Relaxed structures: Fm-3m Na2O(110) on Pnma Ca3AsN(100)

3 cells of Na2O(110) on 1 of Ca3AsN(100), with [1-1-2] along [001]; the film is strained by +0.4% and +0.2% in the plane and −0.1% along its normal. The learned potential PET-MAD placed the film on the substrate, for up to three pairs of terminations. DFT then relaxed up to 6 Å on each side of the interface, with the rest of the substrate held and the rest of the film rigid, and the same atoms of each slab alone.

The interface (14 As, 42 Ca, 14 N, 60 Na and 30 O atoms), relaxed in r2SCAN+rVV10:
160
Lattice="6.6993 0 0 0 9.4959 0 0 0 56" pbc="T T F"
Ca 1.332 4.791 7.283
Ca 1.332 9.459 7.281
N 3.221 4.778 8.438
Ca 3.675 7.122 8.394
N 3.221 9.465 8.437
Ca 3.407 2.374 8.475
As 0.198 2.375 8.578
As 0.127 7.126 8.653
Ca 5.29 0.105 9.788
Ca 5.29 4.642 9.789
Ca 1.936 4.881 10.399
Ca 1.935 9.361 10.397
As 3.398 2.375 11.695
Ca 0.187 2.374 11.764
N 6.686 4.754 11.774
Ca 6.471 7.122 11.765
N 6.686 9.49 11.774
As 3.365 7.123 11.889
Ca 4.825 0.17 13.223
Ca 4.825 4.578 13.223
Ca 1.475 4.918 13.622
Ca 1.475 9.326 13.622
As 6.693 2.374 15.009
N 3.35 0 15.095
Ca 3.116 2.374 15.124
N 3.35 4.748 15.095
Ca 3.583 7.122 15.066
As 0.006 7.122 15.181
Ca 5.224 0.17 16.568
Ca 5.224 4.578 16.568
Ca 1.874 4.918 16.967
Ca 1.874 9.326 16.967
N 0 0 18.44
As 3.356 2.374 18.355
N 0 4.748 18.44
Ca 6.466 7.122 18.411
Ca 0.234 2.374 18.47
As 3.343 7.122 18.526
Ca 4.825 0.17 19.913
Ca 4.825 4.578 19.913
Ca 1.475 4.918 20.312
Ca 1.475 9.326 20.312
As 6.693 2.374 21.7
N 3.35 0 21.785
Ca 3.116 2.374 21.815
N 3.35 4.748 21.785
Ca 3.583 7.122 21.756
As 0.006 7.122 21.871
Ca 5.224 0.17 23.259
Ca 5.224 4.578 23.259
Ca 1.874 4.918 23.657
Ca 1.874 9.326 23.657
As 3.319 2.345 24.972
Ca 0.249 2.38 25.019
N 0.004 4.71 25.13
As 3.374 7.144 25.148
N 0.012 0.041 25.159
Ca 6.521 7.117 25.189
Ca 4.769 4.455 26.519
Ca 4.81 0.271 26.563
Ca 1.521 0.043 27.016
Ca 1.465 4.725 27.074
Ca 3.338 7.126 28.166
As 0.098 7.132 28.261
As 6.623 2.417 28.355
N 3.45 4.756 28.464
N 3.514 9.465 28.605
Ca 3.059 2.406 29.043
Ca 5.43 4.947 29.549
Ca 5.673 9.46 29.563
Na 2.116 9.461 30.552
Na 2.574 4.906 30.802
O 2.648 2.513 31.308
Na 0.443 1.926 31.415
Na 0.336 6.772 31.355
O 0.003 9.06 31.516
O 4.86 5.618 31.573
Na 4.632 7.892 31.692
Na 4.616 3.352 31.878
Na 3.391 1.462 33.205
Na 1.54 3.467 33.267
O 1.425 5.791 33.271
Na 1.413 8.216 33.333
Na 5.822 0.279 33.448
O 6.021 2.594 33.39
Na 6.009 4.976 33.427
Na 3.586 6.363 33.414
O 3.632 8.755 33.472
O 2.582 2.526 35.25
Na 0.381 1.776 35.287
Na 4.804 3.269 35.254
Na 2.573 4.882 35.341
O 4.802 5.67 35.33
Na 0.362 6.533 35.292
Na 4.802 8.03 35.313
O 0.328 8.884 35.329
Na 2.568 0.126 35.365
Na 5.924 0.151 37.247
Na 3.69 1.734 37.247
O 5.924 2.525 37.247
Na 1.457 3.316 37.247
Na 5.924 4.899 37.247
O 1.457 5.69 37.247
Na 3.69 6.481 37.247
Na 1.457 8.064 37.247
O 3.69 8.855 37.247
Na 2.574 0.151 39.176
Na 0.341 1.734 39.176
O 2.574 2.525 39.176
Na 4.807 3.316 39.176
Na 2.574 4.899 39.176
O 4.807 5.69 39.176
Na 0.341 6.481 39.176
Na 4.807 8.064 39.176
O 0.341 8.855 39.176
Na 5.924 0.151 41.104
Na 3.69 1.734 41.104
O 5.924 2.525 41.104
Na 1.457 3.316 41.104
Na 5.924 4.899 41.104
O 1.457 5.69 41.104
Na 3.69 6.481 41.104
Na 1.457 8.064 41.104
O 3.69 8.855 41.104
Na 2.574 0.151 43.033
Na 0.341 1.734 43.033
O 2.574 2.525 43.033
Na 4.807 3.316 43.033
Na 2.574 4.899 43.033
O 4.807 5.69 43.033
Na 0.341 6.481 43.033
Na 4.807 8.064 43.033
O 0.341 8.855 43.033
Na 3.697 1.728 44.949
O 5.924 2.525 44.932
Na 5.93 4.894 44.949
O 1.458 5.69 44.932
Na 1.464 8.059 44.949
O 3.691 8.855 44.932
Na 5.925 0.153 44.95
Na 1.459 3.319 44.95
Na 3.692 6.484 44.95
Na 2.572 0.154 46.858
Na 0.343 1.733 46.858
O 2.575 2.525 46.943
Na 4.805 3.319 46.858
Na 2.576 4.899 46.858
O 4.808 5.69 46.943
Na 0.338 6.484 46.858
Na 4.81 8.064 46.858
O 0.341 8.855 46.943
O 5.926 2.527 48.676
O 1.46 5.693 48.676
O 3.693 8.858 48.676
Na 5.847 0.215 48.832
Na 3.781 1.669 48.829
Na 1.381 3.38 48.832
Na 6.014 4.834 48.829
Na 3.614 6.545 48.832
Na 1.548 8 48.829

The strained slab of Fm-3m Na2O(110) alone (60 Na and 30 O atoms), relaxed in r2SCAN+rVV10:
90
Lattice="6.6993 0 0 0 9.4959 0 0 0 30.72" pbc="T T F"
Na 2.495 0.217 6.656
Na 0.433 1.674 6.661
Na 4.73 3.384 6.657
Na 2.665 4.839 6.659
Na 0.262 6.549 6.655
Na 4.899 8.005 6.663
O 2.581 2.529 6.809
O 4.813 5.694 6.809
O 0.347 8.86 6.81
O 5.929 2.529 8.546
O 1.462 5.695 8.545
O 3.695 8.86 8.546
Na 5.921 0.161 8.619
Na 3.703 1.732 8.618
Na 1.454 3.326 8.617
Na 5.934 4.898 8.62
Na 3.686 6.491 8.618
Na 1.47 8.062 8.619
Na 2.572 0.16 10.53
Na 0.346 1.736 10.53
Na 4.806 3.324 10.53
Na 2.579 4.9 10.531
Na 0.34 6.489 10.529
Na 4.812 8.066 10.53
O 2.577 2.53 10.556
O 4.809 5.695 10.556
O 0.343 8.86 10.557
Na 5.924 0.156 12.468
Na 3.691 1.738 12.468
O 5.924 2.53 12.468
Na 1.458 3.321 12.468
Na 5.924 4.904 12.468
O 1.458 5.695 12.468
Na 3.691 6.486 12.468
Na 1.458 8.069 12.468
O 3.691 8.86 12.468
Na 2.575 0.156 14.396
Na 0.342 1.738 14.396
O 2.575 2.53 14.396
Na 4.808 3.321 14.396
Na 2.575 4.904 14.396
O 4.808 5.695 14.396
Na 0.342 6.486 14.396
Na 4.808 8.069 14.396
O 0.342 8.86 14.396
Na 5.924 0.156 16.325
Na 3.691 1.738 16.325
O 5.924 2.53 16.325
Na 1.458 3.321 16.325
Na 5.924 4.904 16.325
O 1.458 5.695 16.325
Na 3.691 6.486 16.325
Na 1.458 8.069 16.325
O 3.691 8.86 16.325
Na 2.575 0.156 18.254
Na 0.342 1.738 18.254
O 2.575 2.53 18.254
Na 4.808 3.321 18.254
Na 2.575 4.904 18.254
O 4.808 5.695 18.254
Na 0.342 6.486 18.254
Na 4.808 8.069 18.254
O 0.342 8.86 18.254
Na 5.926 0.158 20.171
Na 3.698 1.733 20.17
O 5.925 2.529 20.152
Na 1.46 3.323 20.171
Na 5.931 4.898 20.17
O 1.459 5.695 20.152
Na 3.693 6.489 20.171
Na 1.465 8.064 20.17
O 3.692 8.86 20.152
Na 2.572 0.159 22.079
Na 0.344 1.738 22.079
Na 4.806 3.324 22.079
Na 2.577 4.903 22.079
Na 0.339 6.489 22.079
Na 4.811 8.069 22.079
O 2.575 2.529 22.164
O 4.809 5.695 22.164
O 0.342 8.86 22.164
O 5.927 2.532 23.896
O 1.461 5.698 23.896
O 3.694 8.863 23.896
Na 3.782 1.674 24.049
Na 6.015 4.839 24.049
Na 1.548 8.005 24.049
Na 5.848 0.22 24.053
Na 1.382 3.385 24.053
Na 3.615 6.55 24.053

The interface (14 As, 42 Ca, 14 N, 60 Na and 30 O atoms), relaxed in r2SCAN+rVV10:
160
Lattice="6.6993 0 0 0 9.4959 0 0 0 56" pbc="T T F"
Ca 5.583 0.003 7.197
Ca 1.184 4.774 7.283
N 3.674 9.48 8.341
Ca 3.209 2.331 8.376
N 3.094 4.74 8.411
Ca 3.469 7.116 8.41
As 0.074 2.322 8.604
As 0.004 7.115 8.629
Ca 5.177 4.609 9.798
Ca 1.653 9.379 10.003
Ca 4.991 0.146 10.207
Ca 1.873 4.861 10.389
As 3.349 2.382 11.699
Ca 6.502 7.112 11.744
Ca 0.226 2.372 11.784
N 6.664 4.745 11.787
As 3.325 7.176 11.819
N 0.008 9.489 11.802
Ca 4.825 0.17 13.231
Ca 4.825 4.578 13.231
Ca 1.475 4.918 13.63
Ca 1.475 9.326 13.63
As 6.693 2.374 15.018
N 3.35 0 15.104
Ca 3.116 2.374 15.133
N 3.35 4.748 15.104
Ca 3.583 7.122 15.074
As 0.006 7.122 15.189
Ca 5.224 0.17 16.576
Ca 5.224 4.578 16.576
Ca 1.874 4.918 16.976
Ca 1.874 9.326 16.976
N 0 0 18.449
As 3.356 2.374 18.363
N 0 4.748 18.449
Ca 6.466 7.122 18.419
Ca 0.234 2.374 18.478
As 3.343 7.122 18.534
Ca 4.825 0.17 19.922
Ca 4.825 4.578 19.922
Ca 1.475 4.918 20.321
Ca 1.475 9.326 20.321
As 6.693 2.374 21.708
N 3.35 0 21.794
Ca 3.116 2.374 21.823
N 3.35 4.748 21.794
Ca 3.583 7.122 21.764
As 0.006 7.122 21.88
Ca 5.224 0.17 23.267
Ca 5.224 4.578 23.267
Ca 1.874 4.918 23.666
Ca 1.874 9.326 23.666
As 3.368 2.338 25.043
Ca 0.176 2.39 25.035
N 0.029 0.055 25.137
N 0.017 4.711 25.142
As 3.372 7.13 25.158
Ca 6.536 7.131 25.158
Ca 4.807 4.544 26.552
Ca 1.805 0.135 26.704
Ca 5.085 0.194 26.929
Ca 1.539 4.697 27.112
As 6.655 7.153 28.111
Ca 3.429 7.148 28.222
As 6.697 2.376 28.494
N 3.526 4.793 28.578
N 3.145 9.464 28.621
Ca 3.337 2.374 29.1
Ca 5.647 4.96 29.501
Ca 1.007 9.279 29.542
Na 3.444 0.042 31.199
Na 3.236 4.715 31.194
O 3.34 2.381 31.443
Na 1.087 6.441 31.381
Na 5.58 7.8 31.392
Na 1.184 1.718 31.611
Na 5.501 3.036 31.6
O 5.586 5.441 31.611
O 1.077 8.799 31.635
O 2.209 5.565 33.306
O 4.462 8.682 33.311
Na 6.654 0.007 33.444
Na 4.395 1.512 33.407
O 6.687 2.377 33.438
Na 2.282 3.247 33.409
Na 0.014 4.747 33.432
Na 4.417 6.281 33.372
Na 2.255 7.962 33.377
Na 1.111 1.588 35.336
O 3.337 2.376 35.321
Na 5.565 3.164 35.335
Na 3.344 4.765 35.343
O 5.564 5.542 35.342
Na 1.107 6.353 35.311
Na 5.565 7.892 35.313
O 1.109 8.704 35.347
Na 3.33 9.482 35.342
Na 6.686 0.001 37.268
Na 4.453 1.584 37.268
O 6.686 2.375 37.268
Na 2.22 3.167 37.268
Na 6.686 4.749 37.268
O 2.22 5.541 37.268
Na 4.453 6.332 37.268
Na 2.22 7.915 37.268
O 4.453 8.706 37.268
Na 3.337 0.001 39.197
Na 1.104 1.584 39.197
O 3.337 2.375 39.197
Na 5.57 3.167 39.197
Na 3.337 4.749 39.197
O 5.57 5.541 39.197
Na 1.104 6.332 39.197
Na 5.57 7.915 39.197
O 1.104 8.706 39.197
Na 6.686 0.001 41.126
Na 4.453 1.584 41.126
O 6.686 2.375 41.126
Na 2.22 3.167 41.126
Na 6.686 4.749 41.126
O 2.22 5.541 41.126
Na 4.453 6.332 41.126
Na 2.22 7.915 41.126
O 4.453 8.706 41.126
Na 3.337 0.001 43.054
Na 1.104 1.584 43.054
O 3.337 2.375 43.054
Na 5.57 3.167 43.054
Na 3.337 4.749 43.054
O 5.57 5.541 43.054
Na 1.104 6.332 43.054
Na 5.57 7.915 43.054
O 1.104 8.706 43.054
Na 6.688 0.004 44.972
Na 4.46 1.579 44.971
O 6.687 2.375 44.953
Na 2.222 3.169 44.972
Na 6.693 4.744 44.971
O 2.221 5.54 44.953
Na 4.455 6.334 44.972
Na 2.227 7.909 44.971
O 4.454 8.706 44.953
Na 3.334 0.004 46.88
Na 1.106 1.584 46.88
Na 5.568 3.17 46.88
Na 3.339 4.749 46.88
Na 1.101 6.335 46.88
Na 5.572 7.914 46.88
O 3.337 2.375 46.964
O 5.571 5.54 46.964
O 1.104 8.706 46.964
O 6.689 2.378 48.697
O 2.223 5.543 48.697
O 4.456 8.709 48.697
Na 4.543 1.52 48.85
Na 0.077 4.685 48.85
Na 2.31 7.85 48.85
Na 6.61 0.065 48.854
Na 2.144 3.231 48.854
Na 4.377 6.396 48.854
